Relaxed structures from a DFT study of CH3C(CH2)NCHC adsorbed on Ni-terminated δ-Ni2Si(100) (axes b < a < c)

They can include metastable forms and reference structures, such as a clean host or a free molecule. Learned potentials proposed many of the starting structures, and made any amorphous part.

A slab (C5H6NNi48Si24), relaxed in rev-vdW-DF2 with the first 32 atoms held:
84
Lattice="10.2355 0 0 -0.551 10.2207 0 0 0 25" pbc="T T F"
Ni 0.311 1.679 6
Ni 7.85 4.234 6
Ni 5.154 6.789 6
Ni 2.457 9.344 6
Ni 4.737 0.949 6.646
Ni 2.041 3.504 6.646
Ni 9.58 6.059 6.646
Ni 6.883 8.614 6.646
Si 9.008 0.055 6.872
Si 6.311 2.61 6.872
Si 3.615 5.165 6.872
Si 0.918 7.72 6.872
Si 2.542 1.332 7.232
Si -0.155 3.887 7.232
Si 7.384 6.443 7.232
Si 4.687 8.998 7.232
Ni 8.507 2.226 7.459
Ni 5.81 4.782 7.459
Ni 3.114 7.337 7.459
Ni 0.417 9.892 7.459
Ni 6.777 0.401 8.104
Ni 4.081 2.956 8.104
Ni 1.384 5.511 8.104
Ni 8.923 8.067 8.104
Ni 0.762 2.154 8.508
Ni 8.3 4.709 8.508
Ni 5.604 7.264 8.508
Ni 2.907 9.819 8.508
Ni 9.268 0.329 9.154
Ni 6.571 2.884 9.154
Ni 3.874 5.439 9.154
Ni 1.178 7.994 9.154
Si 9.842 6.313 9.348
Si 7.133 8.888 9.321
Si 4.991 1.228 9.362
Si 2.291 3.772 9.396
Si 0.662 10.16 9.725
Si 8.743 2.462 9.778
Si 6.043 5.025 9.784
Si 3.351 7.593 9.765
Ni 7.639 6.702 9.918
Ni 4.92 9.247 9.938
Ni 2.777 1.587 9.957
Ni 0.065 4.129 10.027
Ni 7.169 0.843 10.518
Ni 4.487 3.411 10.537
Ni 1.841 5.921 10.519
Ni 9.364 8.587 10.588
Ni 7.876 4.257 11.018
Ni 5.21 6.835 11.021
Ni 2.439 9.438 11.038
Ni 0.361 1.602 11.086
Ni 4.724 0.927 11.598
Ni 9.499 6.06 11.632
Ni 6.894 8.593 11.556
Ni 1.946 3.491 11.653
Si 0.913 7.759 11.84
Ni 8.456 2.164 12.173
Ni 5.787 4.751 12.214
Si 3.572 5.107 12.239
Si 7.313 6.444 12.244
Ni 3.134 7.363 12.167
Si 8.437 10.201 12.162
Si 2.525 1.328 12.301
Si 6.248 2.54 12.31
Si 4.711 9 12.276
Si 9.983 3.796 12.385
Ni 0.449 9.869 12.659
Ni 6.786 0.353 12.892
Ni 4.048 2.936 12.893
Ni 1.45 5.688 12.884
Ni 8.873 8.03 12.98
C 9.914 5.262 13.456
C 0.062 6.088 14.512
N -0.274 7.456 14.486
C 0.289 9.768 14.736
H 9.473 10.069 14.823
H 2.43 7.341 14.925
C 0.561 8.384 14.983
H 1.527 0.251 15.214
H 0.432 5.676 15.459
C 1.848 7.974 15.626
H 2.45 8.846 15.907
H 1.666 7.366 16.527

A slab (C5H6NNi48Si24), relaxed in rev-vdW-DF2 with the first 32 atoms held:
84
Lattice="10.2355 0 0 -0.551 10.2207 0 0 0 25" pbc="T T F"
Ni 0.311 1.679 6
Ni 7.85 4.234 6
Ni 5.154 6.789 6
Ni 2.457 9.344 6
Ni 4.737 0.949 6.646
Ni 2.041 3.504 6.646
Ni 9.58 6.059 6.646
Ni 6.883 8.614 6.646
Si 9.008 0.055 6.872
Si 6.311 2.61 6.872
Si 3.615 5.165 6.872
Si 0.918 7.72 6.872
Si 2.542 1.332 7.232
Si -0.155 3.887 7.232
Si 7.384 6.443 7.232
Si 4.687 8.998 7.232
Ni 8.507 2.226 7.459
Ni 5.81 4.782 7.459
Ni 3.114 7.337 7.459
Ni 0.417 9.892 7.459
Ni 6.777 0.401 8.104
Ni 4.081 2.956 8.104
Ni 1.384 5.511 8.104
Ni 8.923 8.067 8.104
Ni 0.762 2.154 8.508
Ni 8.3 4.709 8.508
Ni 5.604 7.264 8.508
Ni 2.907 9.819 8.508
Ni 9.268 0.329 9.154
Ni 6.571 2.884 9.154
Ni 3.874 5.439 9.154
Ni 1.178 7.994 9.154
Si 4.991 1.219 9.31
Si 9.84 6.337 9.339
Si 7.142 8.887 9.298
Si 2.31 3.787 9.408
Si 8.742 2.483 9.791
Si 6.012 5.026 9.771
Si 3.356 7.541 9.798
Si 0.644 10.13 9.793
Ni 2.762 1.571 9.928
Ni 0.087 4.144 9.93
Ni 7.615 6.691 9.91
Ni 4.92 9.238 9.898
Ni 7.2 0.85 10.516
Ni 4.498 3.328 10.5
Ni 1.765 5.983 10.55
Ni 9.342 8.502 10.584
Ni 0.388 1.777 11.041
Ni 7.819 4.289 11.091
Ni 5.249 6.862 11.09
Ni 2.502 9.278 11.077
Ni 4.704 0.906 11.525
Ni 6.927 8.634 11.519
Ni 9.513 6.062 11.575
Ni 2.064 3.525 11.657
Si 6.264 2.548 12.148
Ni 5.616 4.738 12.143
Si 0.91 7.687 12.15
Si 2.54 1.281 12.245
Ni 8.495 2.196 12.214
Si 10.023 3.895 12.233
Si 4.688 9.021 12.212
Ni 0.392 9.902 12.198
Si 8.945 0.004 12.282
Si 7.357 6.418 12.26
Ni 3.177 7.204 12.325
Ni 6.731 0.397 12.873
Ni 4.093 2.81 12.921
Ni 1.255 5.52 12.924
Si 3.367 4.906 13.028
Ni 8.949 8.08 13.007
C 4.73 6.222 13.071
N 6.827 6.776 14.034
C 5.495 6.755 14.159
H 9.337 6.19 14.727
C 7.721 7.637 14.729
C 9.06 7.236 14.865
H 5.027 7.191 15.047
H 6.344 9.29 14.978
H 9.707 7.827 15.514
C 7.138 8.76 15.537
H 7.92 9.48 15.808
H 6.693 8.372 16.471

A slab (C5H6NNi48Si24), relaxed in rev-vdW-DF2 with the first 32 atoms held:
84
Lattice="10.2355 0 0 -0.551 10.2207 0 0 0 25" pbc="T T F"
Ni 0.311 1.679 6
Ni 7.85 4.234 6
Ni 5.154 6.789 6
Ni 2.457 9.344 6
Ni 4.737 0.949 6.646
Ni 2.041 3.504 6.646
Ni 9.58 6.059 6.646
Ni 6.883 8.614 6.646
Si 9.008 0.055 6.872
Si 6.311 2.61 6.872
Si 3.615 5.165 6.872
Si 0.918 7.72 6.872
Si 2.542 1.332 7.232
Si -0.155 3.887 7.232
Si 7.384 6.443 7.232
Si 4.687 8.998 7.232
Ni 8.507 2.226 7.459
Ni 5.81 4.782 7.459
Ni 3.114 7.337 7.459
Ni 0.417 9.892 7.459
Ni 6.777 0.401 8.104
Ni 4.081 2.956 8.104
Ni 1.384 5.511 8.104
Ni 8.923 8.067 8.104
Ni 0.762 2.154 8.508
Ni 8.3 4.709 8.508
Ni 5.604 7.264 8.508
Ni 2.907 9.819 8.508
Ni 9.268 0.329 9.154
Ni 6.571 2.884 9.154
Ni 3.874 5.439 9.154
Ni 1.178 7.994 9.154
Si 2.306 3.781 9.338
Si 9.837 6.335 9.296
Si 7.135 8.883 9.314
Si 5.007 1.234 9.41
Si 8.706 2.471 9.771
Si 6.054 4.987 9.803
Si 3.339 7.573 9.799
Si 0.656 10.149 9.786
Ni 2.789 1.591 9.929
Ni 0.08 4.139 9.891
Ni 7.612 6.682 9.901
Ni 4.903 9.236 9.926
Ni 7.187 0.762 10.495
Ni 9.342 8.515 10.511
Ni 4.467 3.441 10.558
Ni 1.805 5.949 10.598
Ni 2.538 9.443 11.047
Ni 0.282 1.733 11.079
Ni 7.942 4.306 11.098
Ni 5.196 6.721 11.077
Ni 9.613 6.075 11.513
Ni 6.842 8.57 11.531
Ni 1.993 3.52 11.577
Ni 4.761 0.986 11.661
Si 8.957 -0.001 12.14
Ni 8.286 2.177 12.123
Si 2.482 1.35 12.229
Si -0.153 3.847 12.204
Si 3.598 5.132 12.194
Si 7.385 6.461 12.226
Ni 3.092 7.346 12.216
Si 0.865 7.666 12.233
Si 4.681 8.957 12.244
Ni 0.405 9.863 12.208
Ni 5.873 4.663 12.351
Ni 6.785 0.265 12.922
Ni 3.949 2.969 12.948
Ni 8.881 8.065 12.856
Si 6.069 2.372 13.04
C 7.434 3.696 13.08
Ni 1.411 5.528 13.056
N 9.596 4.03 13.969
C 8.282 4.111 14.166
C 0.481 4.597 14.693
H -0.297 6.619 14.741
H 1.482 2.681 14.828
C 0.567 5.972 14.915
H 7.899 4.504 15.116
C 1.306 3.58 15.435
H 1.327 6.353 15.6
H 2.275 4.003 15.732
H 0.764 3.271 16.347

A slab (C5H6NNi48Si24), relaxed in rev-vdW-DF2 with the first 32 atoms held:
84
Lattice="10.2355 0 0 -0.551 10.2207 0 0 0 25" pbc="T T F"
Ni 0.311 1.679 6
Ni 7.85 4.234 6
Ni 5.154 6.789 6
Ni 2.457 9.344 6
Ni 4.737 0.949 6.646
Ni 2.041 3.504 6.646
Ni 9.58 6.059 6.646
Ni 6.883 8.614 6.646
Si 9.008 0.055 6.872
Si 6.311 2.61 6.872
Si 3.615 5.165 6.872
Si 0.918 7.72 6.872
Si 2.542 1.332 7.232
Si -0.155 3.887 7.232
Si 7.384 6.443 7.232
Si 4.687 8.998 7.232
Ni 8.507 2.226 7.459
Ni 5.81 4.782 7.459
Ni 3.114 7.337 7.459
Ni 0.417 9.892 7.459
Ni 6.777 0.401 8.104
Ni 4.081 2.956 8.104
Ni 1.384 5.511 8.104
Ni 8.923 8.067 8.104
Ni 0.762 2.154 8.508
Ni 8.3 4.709 8.508
Ni 5.604 7.264 8.508
Ni 2.907 9.819 8.508
Ni 9.268 0.329 9.154
Ni 6.571 2.884 9.154
Ni 3.874 5.439 9.154
Ni 1.178 7.994 9.154
Si 4.983 1.218 9.344
Si 2.284 3.782 9.328
Si 7.149 8.873 9.27
Si 9.841 6.324 9.352
Si 8.747 2.484 9.734
Si 6.05 5.041 9.763
Si 3.344 7.6 9.78
Si 0.664 10.147 9.784
Ni 2.779 1.598 9.936
Ni 7.628 6.679 9.923
Ni 4.947 9.26 9.895
Ni 0.076 4.132 9.953
Ni 4.506 3.444 10.547
Ni 1.78 5.986 10.529
Ni 9.394 8.481 10.522
Ni 7.258 0.851 10.634
Ni 2.567 9.459 11.038
Ni 0.235 1.717 11.084
Ni 7.844 4.202 11.056
Ni 5.169 6.782 11.055
Ni 6.874 8.568 11.472
Ni 4.793 0.961 11.609
Ni 2.002 3.466 11.558
Ni 9.518 5.996 11.591
Si 6.329 2.623 11.873
Si 8.468 10.196 12.001
Si 3.502 5.158 12.115
Ni 3.043 7.364 12.206
Si 4.707 8.947 12.202
Ni 0.462 9.858 12.201
Si 2.561 1.354 12.274
Si 10.027 3.824 12.283
Si 7.346 6.443 12.266
Si 0.801 7.613 12.294
Ni 5.751 4.837 12.454
Ni 8.473 2.134 12.643
Ni 1.328 5.447 12.876
Ni 8.855 8.056 12.858
Ni 4.019 3.05 12.966
Ni 6.878 0.136 13.06
C 5.772 3.369 13.629
N 7.538 1.938 14.391
C 6.429 2.695 14.645
C 7.577 0.642 14.938
H 9.737 0.594 14.896
C 5.827 10.128 15.049
H 5.407 0.405 15.078
H 8.419 9.251 15.31
C 8.898 0.124 15.425
H 5.871 9.127 15.482
H 6.008 2.622 15.657
H 8.994 0.359 16.5

A slab (C5H6NNi48Si24), relaxed in rev-vdW-DF2 with the first 32 atoms held:
84
Lattice="10.2355 0 0 -0.551 10.2207 0 0 0 25" pbc="T T F"
Ni 0.311 1.679 6
Ni 7.85 4.234 6
Ni 5.154 6.789 6
Ni 2.457 9.344 6
Ni 4.737 0.949 6.646
Ni 2.041 3.504 6.646
Ni 9.58 6.059 6.646
Ni 6.883 8.614 6.646
Si 9.008 0.055 6.872
Si 6.311 2.61 6.872
Si 3.615 5.165 6.872
Si 0.918 7.72 6.872
Si 2.542 1.332 7.232
Si -0.155 3.887 7.232
Si 7.384 6.443 7.232
Si 4.687 8.998 7.232
Ni 8.507 2.226 7.459
Ni 5.81 4.782 7.459
Ni 3.114 7.337 7.459
Ni 0.417 9.892 7.459
Ni 6.777 0.401 8.104
Ni 4.081 2.956 8.104
Ni 1.384 5.511 8.104
Ni 8.923 8.067 8.104
Ni 0.762 2.154 8.508
Ni 8.3 4.709 8.508
Ni 5.604 7.264 8.508
Ni 2.907 9.819 8.508
Ni 9.268 0.329 9.154
Ni 6.571 2.884 9.154
Ni 3.874 5.439 9.154
Ni 1.178 7.994 9.154
Si 2.302 3.755 9.312
Si 9.827 6.339 9.317
Si 4.994 1.216 9.368
Si 7.133 8.892 9.357
Si 3.351 7.611 9.729
Si 8.752 2.461 9.788
Si 6.05 5.033 9.771
Si 0.647 10.143 9.782
Ni 0.105 4.16 9.892
Ni 7.608 6.689 9.941
Ni 2.776 1.566 9.98
Ni 4.919 9.248 9.957
Ni 7.191 0.847 10.542
Ni 4.536 3.364 10.539
Ni 9.299 8.509 10.509
Ni 1.861 6.007 10.586
Ni 7.959 4.274 10.996
Ni 0.391 1.781 11.07
Ni 5.086 6.844 11.061
Ni 2.489 9.296 11.1
Ni 2.045 3.542 11.534
Ni 9.573 6.058 11.549
Ni 4.658 0.939 11.614
Ni 6.827 8.575 11.589
Si 3.671 5.177 11.974
Ni 5.89 4.74 12.133
Si 0.848 7.699 12.142
Ni 0.325 9.88 12.137
Ni 8.476 2.207 12.218
Si -0.182 3.895 12.211
Si 6.229 2.504 12.264
Si 7.385 6.445 12.284
Si 4.629 8.997 12.301
Si 8.34 10.204 12.283
Si 2.501 1.29 12.399
Ni 3.047 7.37 12.648
Ni 6.717 0.359 12.907
Ni 4.041 3.032 12.912
Ni 8.896 8.041 12.887
Ni 1.24 5.533 13.012
C 3.046 5.777 13.67
C 2.367 1.154 14.42
N 2.868 3.473 14.412
C 2.576 4.857 14.607
H 3.379 0.782 14.653
H 1.623 0.422 14.76
C 2.114 2.516 14.913
H 0.236 3.498 15.194
H 2.203 5.151 15.595
C 0.91 2.817 15.749
H 0.362 1.904 16.006
H 1.186 3.336 16.681
